Relaxed structures from a DFT study of these cases:
- a 2-atom Rh cluster on hydroxylated α-Al2O3(0001), with 15.3 bridging OH per nm²
- a single Rh adatom on hydroxylated α-Al2O3(0001), with 15.3 bridging OH per nm²
- a 3-atom Rh cluster on hydroxylated α-Al2O3(0001), with 15.3 bridging OH per nm²
- a 4-atom Rh cluster on hydroxylated α-Al2O3(0001), with 15.3 bridging OH per nm²
- a 5-atom Rh cluster on hydroxylated α-Al2O3(0001), with 15.3 bridging OH per nm²
- a 6-atom Rh cluster on hydroxylated α-Al2O3(0001), with 15.3 bridging OH per nm²

They can include metastable forms and reference structures, such as a clean host or a free molecule. Learned potentials proposed many of the starting structures, and made any amorphous part.

A slab (Al49H21O84Rh2, net moment 4 μB), relaxed in r2SCAN+rVV10 with the first 35 atoms held:
156
Lattice="12.5758 0 0 -6.2879 10.891 0 0 0 26" pbc="T T F"
Al 0.001 0 2
Al 8.085 1.556 2
Al 3.594 3.112 2
Al -0.897 4.668 2
Al 7.187 6.224 2
Al 2.696 7.78 2
Al -1.796 9.336 2
O 11.002 0.59 2.137
O 1.299 1.069 2.137
O 3.871 1.453 2.137
O 6.511 2.146 2.137
O 9.383 2.625 2.137
O -0.621 3.009 2.137
O 2.019 3.702 2.137
O 4.892 4.181 2.137
O 7.464 4.565 2.137
O -2.472 5.258 2.137
O 0.401 5.737 2.137
O 2.972 6.121 2.137
O 5.612 6.814 2.137
O -4.091 7.293 2.137
O -1.519 7.677 2.137
O 1.121 8.369 2.137
O 3.994 8.848 2.137
O 6.565 9.233 2.137
O -3.37 9.925 2.137
O -0.498 10.404 2.137
O 2.074 10.788 2.137
Al 5.39 1.038 3.002
Al 0.899 2.594 3.002
Al 8.984 4.149 3.002
Al 4.492 5.705 3.002
Al 0.001 7.261 3.002
Al -4.49 8.817 3.002
Al 3.594 10.373 3.002
Al 2.696 0.52 3.282
Al 10.78 2.074 3.28
Al 6.288 3.63 3.281
Al 1.798 5.186 3.282
Al -2.693 6.743 3.28
Al 5.389 8.299 3.28
Al 0.899 9.855 3.282
O 4.274 0.066 4.284
O 6.787 0.56 4.279
O 9.596 0.934 4.276
O -0.216 1.621 4.278
O 2.299 2.115 4.279
O 5.106 2.489 4.281
O 7.868 3.179 4.281
O 10.382 3.672 4.277
O 0.617 4.044 4.277
O 3.379 4.733 4.284
O 5.89 5.226 4.278
O 8.7 5.602 4.279
O -1.115 6.29 4.284
O 1.399 6.782 4.278
O 4.209 7.156 4.28
O 6.972 7.843 4.277
O -3.09 8.339 4.28
O -0.285 8.71 4.283
O 2.477 9.401 4.278
O 4.99 9.895 4.273
O -4.772 10.266 4.281
Al -0.892 4.663 5.149
Al 7.186 6.223 5.139
Al 2.695 7.779 5.148
Al 8.084 1.555 5.154
Al 3.594 3.109 5.159
Al -1.795 9.337 5.156
Al 6.286 10.89 5.152
Al 5.388 1.042 5.617
Al 0.899 2.589 5.615
Al 8.982 4.143 5.608
Al 4.488 5.702 5.614
Al 0 7.26 5.613
Al -4.492 8.827 5.606
Al 3.588 10.38 5.607
O 6.548 9.443 6.445
O 8.36 0.125 6.459
O 11.184 0.476 6.462
O 1.111 0.956 6.46
O 3.87 1.675 6.471
O 6.696 2.038 6.47
O 9.199 2.519 6.463
O -0.624 3.232 6.459
O 2.207 3.588 6.468
O 4.709 4.077 6.474
O 7.466 4.793 6.461
O -2.289 5.142 6.464
O 0.216 5.628 6.464
O 2.973 6.345 6.468
O 5.798 6.703 6.47
O 8.307 7.2 6.467
O -1.523 7.899 6.48
O 1.305 8.258 6.464
O 3.798 8.745 6.455
O -3.176 9.801 6.483
O -0.678 10.3 6.467
Al 2.692 0.517 7.404
Al 10.783 2.071 7.392
Al 6.29 3.631 7.401
Al 1.801 5.18 7.392
Al -2.689 6.724 7.361
Al 5.361 8.306 7.366
Al 0.915 9.861 7.39
Al 12.549 0.018 7.726
Al 8.068 1.583 7.728
Al 3.572 3.126 7.738
Al -0.917 4.675 7.722
Al 7.184 6.227 7.697
Al 2.667 7.796 7.719
Al -1.79 9.37 7.732
H 7.479 8.487 8.491
O -4.766 10.418 8.512
O 6.942 0.451 8.606
O 9.608 1.099 8.562
O -0.429 1.541 8.617
O 2.431 1.998 8.597
O 5.118 2.668 8.579
O 7.667 3.107 8.624
O -2.056 3.562 8.597
O 0.622 4.211 8.564
O 3.167 4.653 8.631
O 6.061 5.135 8.624
O 8.722 5.823 8.578
O -1.291 6.222 8.608
O 1.54 6.668 8.603
H -0.496 6.785 8.598
O 4.213 7.338 8.584
O 6.796 7.792 8.58
O -0.246 8.889 8.562
O 2.285 9.323 8.62
O 5.149 9.769 8.607
H 3.041 9.933 8.647
O -2.216 10.877 8.64
H 4.813 0.614 8.682
H 0.333 2.143 8.656
H 8.426 3.714 8.667
H 3.917 5.27 8.675
O -2.825 8.23 8.76
H -2.215 7.687 9.293
H 7.312 0.18 9.449
H 1.902 6.397 9.45
H 9.798 1.302 9.477
H 2.708 1.7 9.467
H 5.278 2.908 9.491
H -1.718 3.303 9.457
H 0.795 4.424 9.481
H 6.463 4.855 9.452
H 8.768 6.167 9.481
H 4.314 7.702 9.468
H -0.072 9.109 9.477
H 5.516 9.53 9.473
H -4.593 10.325 9.474
Rh 6.935 7.724 10.809
Rh -3.652 8.863 10.817

A slab (Al49H21O84Rh2, net moment 4 μB), relaxed in r2SCAN+rVV10 with the first 35 atoms held:
156
Lattice="12.5758 0 0 -6.2879 10.891 0 0 0 26" pbc="T T F"
Al 0.001 0 2
Al 8.085 1.556 2
Al 3.594 3.112 2
Al -0.897 4.668 2
Al 7.187 6.224 2
Al 2.696 7.78 2
Al -1.796 9.336 2
O 11.002 0.59 2.137
O 1.299 1.069 2.137
O 3.871 1.453 2.137
O 6.511 2.146 2.137
O 9.383 2.625 2.137
O -0.621 3.009 2.137
O 2.019 3.702 2.137
O 4.892 4.181 2.137
O 7.464 4.565 2.137
O -2.472 5.258 2.137
O 0.401 5.737 2.137
O 2.972 6.121 2.137
O 5.612 6.814 2.137
O -4.091 7.293 2.137
O -1.519 7.677 2.137
O 1.121 8.369 2.137
O 3.994 8.848 2.137
O 6.565 9.233 2.137
O -3.37 9.925 2.137
O -0.498 10.404 2.137
O 2.074 10.788 2.137
Al 5.39 1.038 3.002
Al 0.899 2.594 3.002
Al 8.984 4.149 3.002
Al 4.492 5.705 3.002
Al 0.001 7.261 3.002
Al -4.49 8.817 3.002
Al 3.594 10.373 3.002
Al 2.694 0.52 3.279
Al 10.78 2.075 3.279
Al 6.289 3.631 3.28
Al 1.798 5.187 3.279
Al -2.694 6.741 3.28
Al 5.39 8.298 3.28
Al 0.901 9.854 3.279
O 4.275 0.065 4.28
O 6.787 0.559 4.278
O 9.597 0.932 4.278
O -0.217 1.622 4.277
O 2.298 2.115 4.277
O 5.104 2.487 4.28
O 7.868 3.177 4.28
O 10.381 3.672 4.277
O 0.614 4.045 4.278
O 3.378 4.733 4.28
O 5.89 5.226 4.279
O 8.699 5.601 4.279
O -1.114 6.29 4.28
O 1.399 6.783 4.278
O 4.209 7.155 4.279
O 6.972 7.845 4.281
O -3.093 8.341 4.28
O -0.282 8.712 4.278
O 2.479 9.4 4.28
O 4.992 9.894 4.277
O -4.773 10.268 4.281
Al 12.574 -0.001 5.149
Al -1.793 9.334 5.139
Al 8.087 1.555 5.152
Al 3.592 3.112 5.154
Al -0.899 4.667 5.153
Al 7.187 6.222 5.155
Al 2.699 7.777 5.153
Al 5.39 1.04 5.607
Al 0.893 2.599 5.608
Al 8.98 4.15 5.612
Al 4.491 5.704 5.614
Al 0.003 7.258 5.609
Al -4.495 8.818 5.614
Al 3.591 10.372 5.611
O 8.36 0.121 6.463
O 11.184 0.476 6.465
O 1.104 0.964 6.453
O 3.867 1.666 6.468
O 6.695 2.033 6.466
O 9.197 2.519 6.464
O -0.625 3.234 6.461
O 2.205 3.59 6.463
O 4.706 4.069 6.468
O 7.463 4.79 6.466
O -2.29 5.146 6.468
O 0.214 5.631 6.465
O 2.971 6.343 6.463
O 5.798 6.701 6.468
O 8.302 7.191 6.47
O -1.524 7.896 6.457
O 1.307 8.257 6.466
O 3.809 8.742 6.466
O 6.563 9.456 6.463
O -3.181 9.82 6.479
O -0.683 10.297 6.468
Al 2.669 0.529 7.37
Al 10.781 2.073 7.39
Al 6.291 3.628 7.395
Al 1.799 5.183 7.391
Al -2.697 6.736 7.394
Al 5.392 8.296 7.394
Al 0.912 9.852 7.392
Al 12.55 0.017 7.722
Al 8.066 1.577 7.723
Al 3.573 3.13 7.73
Al -0.92 4.686 7.724
Al 7.163 6.243 7.729
Al 2.677 7.797 7.724
Al -1.797 9.327 7.691
O 4.14 0.005 8.619
O 6.928 0.447 8.599
H 4.888 0.64 8.565
O 9.604 1.097 8.567
O -0.423 1.542 8.62
O 2.439 1.995 8.583
H 0.329 2.157 8.642
O 5.116 2.641 8.561
O 7.663 3.095 8.628
O -2.048 3.555 8.607
O 0.621 4.212 8.567
O 3.169 4.651 8.628
O 6.035 5.107 8.607
O 8.706 5.78 8.576
O -1.322 6.211 8.623
O 1.547 6.667 8.608
H -0.564 6.819 8.649
O 4.215 7.322 8.57
O 6.762 7.764 8.629
O -2.929 8.246 8.621
O -0.268 8.877 8.561
O 2.274 9.32 8.626
O 5.144 9.778 8.613
O -4.76 10.449 8.566
H 8.417 3.708 8.659
H 3.923 5.264 8.659
H 7.511 8.381 8.67
H 3.026 9.936 8.659
H -1.666 3.276 9.443
H 1.929 6.388 9.443
H 5.531 9.507 9.449
H 7.269 0.184 9.457
H 9.773 1.338 9.477
H 2.667 1.776 9.497
H 5.271 2.829 9.488
H 0.788 4.455 9.478
H 6.398 4.829 9.45
H 8.864 6.031 9.486
H 4.383 7.575 9.478
H -2.554 7.954 9.458
H -0.088 9.066 9.482
H -4.647 10.704 9.494
Rh -2.564 10.695 10.714
Rh 2.929 0.159 12.752

A slab (Al49H21O84Rh2, net moment 4 μB), relaxed in r2SCAN+rVV10 with the first 35 atoms held:
156
Lattice="12.5758 0 0 -6.2879 10.891 0 0 0 26" pbc="T T F"
Al 0.001 0 2
Al 8.085 1.556 2
Al 3.594 3.112 2
Al -0.897 4.668 2
Al 7.187 6.224 2
Al 2.696 7.78 2
Al -1.796 9.336 2
O 11.002 0.59 2.137
O 1.299 1.069 2.137
O 3.871 1.453 2.137
O 6.511 2.146 2.137
O 9.383 2.625 2.137
O -0.621 3.009 2.137
O 2.019 3.702 2.137
O 4.892 4.181 2.137
O 7.464 4.565 2.137
O -2.472 5.258 2.137
O 0.401 5.737 2.137
O 2.972 6.121 2.137
O 5.612 6.814 2.137
O -4.091 7.293 2.137
O -1.519 7.677 2.137
O 1.121 8.369 2.137
O 3.994 8.848 2.137
O 6.565 9.233 2.137
O -3.37 9.925 2.137
O -0.498 10.404 2.137
O 2.074 10.788 2.137
Al 5.39 1.038 3.002
Al 0.899 2.594 3.002
Al 8.984 4.149 3.002
Al 4.492 5.705 3.002
Al 0.001 7.261 3.002
Al -4.49 8.817 3.002
Al 3.594 10.373 3.002
Al 2.694 0.52 3.279
Al 10.78 2.075 3.279
Al 6.289 3.632 3.281
Al 1.798 5.187 3.28
Al -2.695 6.741 3.28
Al 5.391 8.298 3.281
Al 0.901 9.854 3.279
O 4.275 0.065 4.28
O 6.787 0.559 4.278
O 9.597 0.932 4.278
O -0.217 1.622 4.277
O 2.298 2.115 4.277
O 5.104 2.487 4.28
O 7.868 3.177 4.28
O 10.381 3.672 4.277
O 0.614 4.045 4.278
O 3.378 4.733 4.28
O 5.891 5.226 4.279
O 8.699 5.601 4.279
O -1.114 6.29 4.28
O 1.399 6.783 4.278
O 4.209 7.155 4.279
O 6.972 7.845 4.281
O -3.093 8.341 4.28
O -0.282 8.712 4.278
O 2.479 9.4 4.28
O 4.992 9.894 4.277
O -4.773 10.267 4.281
Al 12.574 -0.001 5.149
Al -1.793 9.334 5.139
Al 8.087 1.555 5.152
Al 3.592 3.112 5.154
Al -0.899 4.667 5.153
Al 7.188 6.222 5.155
Al 2.699 7.777 5.153
Al 5.389 1.04 5.607
Al 0.893 2.599 5.608
Al 8.98 4.15 5.612
Al 4.491 5.704 5.614
Al 0.003 7.258 5.609
Al -4.495 8.818 5.614
Al 3.591 10.372 5.612
O 8.36 0.121 6.463
O 11.184 0.476 6.465
O 1.103 0.964 6.453
O 3.867 1.666 6.467
O 6.695 2.033 6.466
O 9.197 2.519 6.465
O -0.625 3.234 6.461
O 2.205 3.589 6.462
O 4.706 4.07 6.468
O 7.463 4.79 6.466
O -2.29 5.146 6.468
O 0.214 5.631 6.465
O 2.971 6.343 6.463
O 5.798 6.701 6.469
O 8.302 7.191 6.47
O -1.523 7.897 6.457
O 1.307 8.257 6.466
O 3.809 8.742 6.466
O 6.564 9.456 6.463
O -3.181 9.819 6.48
O -0.683 10.297 6.468
Al 2.668 0.529 7.37
Al 10.781 2.072 7.389
Al 6.291 3.628 7.396
Al 1.799 5.183 7.391
Al -2.696 6.736 7.393
Al 5.392 8.296 7.395
Al 0.912 9.852 7.391
Al 12.55 0.017 7.722
Al 8.066 1.577 7.723
Al 3.573 3.13 7.73
Al -0.921 4.686 7.724
Al 7.163 6.243 7.729
Al 2.676 7.797 7.725
Al -1.797 9.327 7.692
O 4.141 0.005 8.62
O 6.928 0.447 8.599
H 4.888 0.641 8.564
O 9.604 1.097 8.567
O -0.423 1.542 8.619
O 2.438 1.995 8.581
H 0.33 2.156 8.642
O 5.116 2.641 8.561
O 7.662 3.095 8.627
O -2.047 3.555 8.608
O 0.621 4.212 8.567
O 3.169 4.65 8.628
O 6.035 5.108 8.606
O 8.707 5.78 8.575
O -1.322 6.212 8.623
O 1.546 6.667 8.608
H -0.563 6.818 8.648
O 4.215 7.322 8.57
O 6.761 7.764 8.629
O -2.928 8.245 8.623
O -0.267 8.877 8.56
O 2.273 9.32 8.626
O 5.144 9.777 8.612
O -4.761 10.449 8.566
H 8.416 3.709 8.658
H 3.923 5.263 8.658
H 7.511 8.382 8.671
H 3.026 9.936 8.659
H -1.664 3.274 9.442
H 1.928 6.387 9.443
H 7.271 0.183 9.456
H 9.771 1.342 9.476
H 2.662 1.776 9.497
H 5.27 2.823 9.488
H 0.791 4.45 9.477
H 6.395 4.829 9.451
H 8.865 6.028 9.486
H 4.384 7.573 9.478
H -2.549 7.949 9.456
H -0.083 9.065 9.481
H 5.528 9.508 9.45
H -4.646 10.706 9.493
Rh -2.572 10.725 10.715
Rh 2.868 0.3 12.71

A slab (Al49H21O84Rh2, net moment 4 μB), relaxed in PBEsol with the first 35 atoms held:
156
Lattice="12.5758 0 0 -6.2879 10.891 0 0 0 26" pbc="T T F"
Al 0.001 0 2
Al 8.085 1.556 2
Al 3.594 3.112 2
Al -0.897 4.668 2
Al 7.187 6.224 2
Al 2.696 7.78 2
Al -1.796 9.336 2
O 11.002 0.59 2.137
O 1.299 1.069 2.137
O 3.871 1.453 2.137
O 6.511 2.146 2.137
O 9.383 2.625 2.137
O -0.621 3.009 2.137
O 2.019 3.702 2.137
O 4.892 4.181 2.137
O 7.464 4.565 2.137
O -2.472 5.258 2.137
O 0.401 5.737 2.137
O 2.972 6.121 2.137
O 5.612 6.814 2.137
O -4.091 7.293 2.137
O -1.519 7.677 2.137
O 1.121 8.369 2.137
O 3.994 8.848 2.137
O 6.565 9.233 2.137
O -3.37 9.925 2.137
O -0.498 10.404 2.137
O 2.074 10.788 2.137
Al 5.39 1.038 3.002
Al 0.899 2.594 3.002
Al 8.984 4.149 3.002
Al 4.492 5.705 3.002
Al 0.001 7.261 3.002
Al -4.49 8.817 3.002
Al 3.594 10.373 3.002
Al 2.694 0.52 3.291
Al 10.78 2.076 3.293
Al 6.289 3.632 3.294
Al 1.798 5.186 3.292
Al -2.695 6.741 3.292
Al 5.391 8.297 3.293
Al 0.899 9.855 3.292
O 4.276 0.066 4.285
O 6.79 0.558 4.29
O 9.597 0.93 4.294
O -0.22 1.624 4.286
O 2.294 2.114 4.282
O 5.111 2.487 4.291
O 7.866 3.18 4.294
O 10.38 3.671 4.287
O 0.616 4.046 4.286
O 3.376 4.734 4.289
O 5.89 5.223 4.289
O 8.702 5.601 4.29
O -1.115 6.292 4.29
O 1.398 6.782 4.287
O 4.213 7.155 4.287
O 6.971 7.846 4.293
O -3.094 8.335 4.287
O -0.28 8.714 4.289
O 2.476 9.403 4.295
O 4.99 9.891 4.287
O -4.772 10.267 4.288
Al -1.798 9.336 5.15
Al 12.575 0 5.16
Al 8.086 1.559 5.171
Al 3.591 3.109 5.168
Al -0.898 4.667 5.167
Al 7.188 6.22 5.173
Al 2.703 7.774 5.162
Al 5.389 1.049 5.619
Al 0.894 2.601 5.617
Al 8.981 4.154 5.629
Al 4.492 5.697 5.628
Al -0.002 7.254 5.619
Al -4.496 8.813 5.626
Al 3.591 10.372 5.625
O 8.356 0.121 6.505
O 11.186 0.478 6.482
O 1.099 0.965 6.471
O 3.85 1.662 6.461
O 6.709 2.019 6.503
O 9.206 2.521 6.484
O -0.621 3.24 6.475
O 2.203 3.587 6.482
O 4.704 4.063 6.482
O 7.462 4.788 6.488
O -2.286 5.152 6.49
O 0.217 5.631 6.482
O 2.969 6.345 6.477
O 5.799 6.699 6.487
O 8.302 7.189 6.493
O -1.516 7.906 6.478
O 1.303 8.252 6.488
O 3.807 8.739 6.483
O 6.564 9.457 6.485
O -3.185 9.815 6.486
O -0.675 10.314 6.485
Al 2.658 0.525 7.382
Al 10.8 2.086 7.408
Al 6.286 3.625 7.427
Al 1.802 5.181 7.412
Al -2.693 6.744 7.424
Al 5.394 8.29 7.41
Al 0.903 9.833 7.377
Al 12.543 0.018 7.747
Al -1.8 9.341 7.72
Al 8.099 1.597 7.765
Al 3.565 3.127 7.762
Al -0.915 4.699 7.755
Al 7.162 6.237 7.766
Al 2.674 7.786 7.75
H 4.767 0.762 8.499
O 5.123 2.608 8.535
O 4.101 0.027 8.601
O 9.651 1.1 8.585
O -0.401 1.555 8.649
O 2.444 1.984 8.644
O -2.041 3.561 8.642
O 0.63 4.197 8.589
O 3.17 4.662 8.65
O 6.01 5.105 8.627
O 8.713 5.764 8.608
O 1.529 6.671 8.633
O 4.217 7.309 8.593
O -0.257 8.943 8.614
O 2.316 9.349 8.642
O 5.121 9.775 8.636
H 3.137 9.904 8.612
O -4.771 10.433 8.609
H 0.374 2.168 8.663
O 7.673 3.115 8.665
H 8.424 3.757 8.695
H 3.95 5.267 8.674
O -1.309 6.23 8.657
H -0.533 6.839 8.691
O 6.762 7.773 8.664
O -2.929 8.246 8.653
H 7.524 8.399 8.692
O 7.092 0.453 8.841
H 1.453 10.735 9.285
H 9.821 1.354 9.503
H 2.851 1.708 9.501
H 5.342 2.454 9.505
H -1.614 3.252 9.458
H 0.823 4.434 9.507
H 6.321 4.772 9.485
H 8.875 6.04 9.521
H 1.921 6.377 9.471
H 4.393 7.557 9.511
H -2.484 7.954 9.469
H -0.247 9.351 9.509
H 5.537 9.47 9.46
H -4.653 10.825 9.491
Rh 6.225 1.035 10.798
Rh -2.066 10.862 10.796

A slab (Al49H21O84Rh2, net moment 4 μB), relaxed in rev-vdW-DF2 with the first 35 atoms held:
156
Lattice="12.5758 0 0 -6.2879 10.891 0 0 0 26" pbc="T T F"
Al 0.001 0 2
Al 8.085 1.556 2
Al 3.594 3.112 2
Al -0.897 4.668 2
Al 7.187 6.224 2
Al 2.696 7.78 2
Al -1.796 9.336 2
O 11.002 0.59 2.137
O 1.299 1.069 2.137
O 3.871 1.453 2.137
O 6.511 2.146 2.137
O 9.383 2.625 2.137
O -0.621 3.009 2.137
O 2.019 3.702 2.137
O 4.892 4.181 2.137
O 7.464 4.565 2.137
O -2.472 5.258 2.137
O 0.401 5.737 2.137
O 2.972 6.121 2.137
O 5.612 6.814 2.137
O -4.091 7.293 2.137
O -1.519 7.677 2.137
O 1.121 8.369 2.137
O 3.994 8.848 2.137
O 6.565 9.233 2.137
O -3.37 9.925 2.137
O -0.498 10.404 2.137
O 2.074 10.788 2.137
Al 5.39 1.038 3.002
Al 0.899 2.594 3.002
Al 8.984 4.149 3.002
Al 4.492 5.705 3.002
Al 0.001 7.261 3.002
Al -4.49 8.817 3.002
Al 3.594 10.373 3.002
Al 2.694 0.52 3.299
Al 10.78 2.076 3.301
Al 6.289 3.632 3.302
Al 1.798 5.186 3.3
Al -2.695 6.741 3.3
Al 5.391 8.297 3.301
Al 0.9 9.855 3.3
O 4.275 0.065 4.296
O 6.791 0.557 4.3
O 9.597 0.932 4.303
O -0.22 1.623 4.297
O 2.296 2.114 4.293
O 5.11 2.488 4.3
O 7.866 3.178 4.303
O 10.381 3.67 4.298
O 0.615 4.047 4.296
O 3.375 4.733 4.299
O 5.892 5.224 4.298
O 8.701 5.602 4.3
O -1.116 6.291 4.301
O 1.399 6.782 4.297
O 4.212 7.156 4.297
O 6.97 7.845 4.303
O -3.092 8.336 4.298
O -0.281 8.716 4.299
O 2.476 9.402 4.304
O 4.992 9.891 4.297
O -4.772 10.269 4.299
Al -0.001 0 5.175
Al 8.086 1.558 5.184
Al 3.592 3.11 5.181
Al -0.898 4.667 5.182
Al 7.188 6.221 5.187
Al 2.701 7.774 5.177
Al -1.797 9.335 5.166
Al 5.389 1.048 5.635
Al 0.894 2.6 5.635
Al 8.981 4.153 5.645
Al 4.492 5.7 5.644
Al -0.001 7.255 5.636
Al -4.495 8.813 5.643
Al 3.592 10.372 5.642
O 8.357 0.119 6.522
O 11.185 0.48 6.503
O 1.104 0.966 6.494
O 3.853 1.662 6.486
O 6.706 2.023 6.521
O 9.206 2.52 6.506
O -0.622 3.236 6.498
O 2.202 3.589 6.502
O 4.707 4.066 6.5
O 7.462 4.786 6.509
O -2.287 5.152 6.51
O 0.218 5.631 6.504
O 2.969 6.342 6.5
O 5.798 6.7 6.508
O 8.304 7.189 6.513
O -1.518 7.904 6.499
O 1.303 8.255 6.506
O 3.81 8.74 6.504
O 6.564 9.455 6.507
O -3.185 9.817 6.509
O -0.674 10.313 6.508
Al 2.664 0.526 7.413
Al 10.797 2.083 7.437
Al 6.288 3.627 7.449
Al 1.802 5.182 7.441
Al -2.692 6.743 7.448
Al 5.395 8.291 7.439
Al 0.904 9.837 7.41
Al -1.8 9.34 7.749
Al 12.546 0.017 7.772
Al 8.092 1.593 7.788
Al 3.568 3.13 7.782
Al -0.915 4.697 7.782
Al 7.163 6.238 7.791
Al 2.676 7.788 7.776
O 4.108 0.019 8.649
H 4.794 0.73 8.553
O 9.641 1.097 8.619
O 5.124 2.615 8.567
O 0.629 4.197 8.622
O 8.713 5.765 8.637
O 4.218 7.31 8.625
O -0.259 8.922 8.636
O -4.768 10.435 8.639
O -0.404 1.55 8.682
O 2.443 1.991 8.667
H 0.364 2.166 8.707
O 7.674 3.109 8.697
O -2.049 3.565 8.668
H 8.425 3.744 8.735
O 3.172 4.658 8.682
O 6.012 5.108 8.658
H 3.945 5.266 8.719
O -1.31 6.226 8.688
O 1.527 6.675 8.661
H -0.54 6.837 8.73
O 6.765 7.77 8.695
O -2.934 8.248 8.681
H 7.526 8.393 8.734
O 2.308 9.341 8.673
O 5.122 9.781 8.665
H 3.115 9.91 8.662
O 7.05 0.455 8.835
H 1.382 10.791 9.364
H 9.814 1.329 9.542
H 2.814 1.743 9.542
H 5.321 2.537 9.539
H -1.665 3.284 9.514
H 0.817 4.417 9.545
H 6.309 4.802 9.53
H 1.882 6.409 9.524
H 4.39 7.539 9.548
H -2.524 7.966 9.516
H -0.22 9.277 9.547
H 5.5 9.501 9.515
H -4.665 10.797 9.534
H 8.874 6.016 9.557
Rh 6.219 1.091 10.924
Rh -2.052 10.835 10.898

A slab (Al49H21O84Rh2, net moment 4 μB), relaxed in PBEsol with the first 35 atoms held:
156
Lattice="12.5758 0 0 -6.2879 10.891 0 0 0 26" pbc="T T F"
Al 0.001 0 2
Al 8.085 1.556 2
Al 3.594 3.112 2
Al -0.897 4.668 2
Al 7.187 6.224 2
Al 2.696 7.78 2
Al -1.796 9.336 2
O 11.002 0.59 2.137
O 1.299 1.069 2.137
O 3.871 1.453 2.137
O 6.511 2.146 2.137
O 9.383 2.625 2.137
O -0.621 3.009 2.137
O 2.019 3.702 2.137
O 4.892 4.181 2.137
O 7.464 4.565 2.137
O -2.472 5.258 2.137
O 0.401 5.737 2.137
O 2.972 6.121 2.137
O 5.612 6.814 2.137
O -4.091 7.293 2.137
O -1.519 7.677 2.137
O 1.121 8.369 2.137
O 3.994 8.848 2.137
O 6.565 9.233 2.137
O -3.37 9.925 2.137
O -0.498 10.404 2.137
O 2.074 10.788 2.137
Al 5.39 1.038 3.002
Al 0.899 2.594 3.002
Al 8.984 4.149 3.002
Al 4.492 5.705 3.002
Al 0.001 7.261 3.002
Al -4.49 8.817 3.002
Al 3.594 10.373 3.002
Al 2.694 0.52 3.292
Al 10.78 2.075 3.292
Al 6.289 3.631 3.294
Al 1.798 5.187 3.293
Al -2.695 6.742 3.293
Al 5.39 8.298 3.294
Al 0.901 9.854 3.292
O 4.274 0.067 4.29
O 6.786 0.556 4.289
O 9.599 0.932 4.287
O -0.219 1.624 4.287
O 2.297 2.113 4.288
O 5.107 2.487 4.291
O 7.867 3.179 4.29
O 10.379 3.67 4.287
O 0.617 4.045 4.287
O 3.377 4.734 4.29
O 5.889 5.223 4.289
O 8.701 5.601 4.289
O -1.115 6.292 4.29
O 1.398 6.781 4.288
O 4.212 7.155 4.288
O 6.97 7.847 4.291
O -3.094 8.338 4.29
O -0.279 8.712 4.288
O 2.478 9.402 4.29
O 4.99 9.892 4.286
O -4.77 10.268 4.291
Al 8.087 1.555 5.165
Al 3.592 3.111 5.168
Al -0.899 4.667 5.165
Al 7.188 6.222 5.168
Al 2.699 7.777 5.166
Al -1.793 9.334 5.153
Al 6.286 10.89 5.164
Al 5.389 1.04 5.621
Al 0.892 2.599 5.621
Al 8.979 4.15 5.625
Al 4.49 5.702 5.627
Al 0.003 7.257 5.622
Al -4.495 8.819 5.628
Al 3.59 10.371 5.624
O 8.36 0.122 6.48
O 11.183 0.476 6.485
O 1.101 0.964 6.472
O 3.866 1.665 6.488
O 6.695 2.033 6.486
O 9.197 2.519 6.483
O -0.626 3.235 6.478
O 2.206 3.588 6.482
O 4.705 4.068 6.488
O 7.463 4.791 6.484
O -2.29 5.146 6.488
O 0.214 5.63 6.484
O 2.97 6.343 6.481
O 5.797 6.7 6.488
O 8.301 7.191 6.489
O -1.524 7.897 6.475
O 1.306 8.256 6.486
O 3.808 8.741 6.485
O 6.562 9.457 6.481
O -3.178 9.821 6.5
O -0.683 10.298 6.489
Al 2.664 0.53 7.391
Al 10.781 2.073 7.408
Al 6.292 3.628 7.414
Al 1.799 5.183 7.41
Al -2.697 6.736 7.414
Al 5.391 8.296 7.413
Al 0.913 9.852 7.412
Al 8.065 1.579 7.75
Al -1.797 9.326 7.721
Al 12.547 0.018 7.754
Al 3.57 3.129 7.76
Al -0.922 4.687 7.752
Al 7.16 6.244 7.756
Al 2.674 7.798 7.753
O 6.923 0.444 8.634
H 4.908 0.668 8.6
O 9.607 1.081 8.594
O 2.423 1.993 8.611
O 5.12 2.619 8.588
O 10.522 3.551 8.643
O 0.623 4.197 8.595
O 6.029 5.102 8.641
O 8.708 5.764 8.604
O 1.542 6.661 8.644
O 4.218 7.305 8.598
O -0.263 8.857 8.589
O 5.137 9.772 8.649
O -4.757 10.43 8.589
O 4.153 0.012 8.665
O -0.422 1.552 8.651
H 0.348 2.171 8.66
O 7.667 3.105 8.659
H 8.434 3.726 8.677
O 3.173 4.659 8.661
H 3.94 5.28 8.677
O -1.319 6.22 8.655
H -0.547 6.836 8.668
O 6.765 7.773 8.66
O -2.934 8.242 8.658
H 7.526 8.402 8.681
O 2.278 9.33 8.658
H 3.043 9.954 8.676
H 7.318 0.145 9.47
H 9.779 1.359 9.504
H 2.666 1.739 9.532
H 5.275 2.84 9.518
H -1.616 3.233 9.451
H 0.794 4.472 9.506
H 6.444 4.788 9.462
H 8.869 6.051 9.514
H 1.978 6.345 9.453
H 4.389 7.592 9.505
H -2.504 7.921 9.47
H -0.096 9.097 9.512
H 5.572 9.467 9.462
H -4.599 10.68 9.53
Rh -2.619 10.804 10.731
Rh 2.856 0.25 12.756
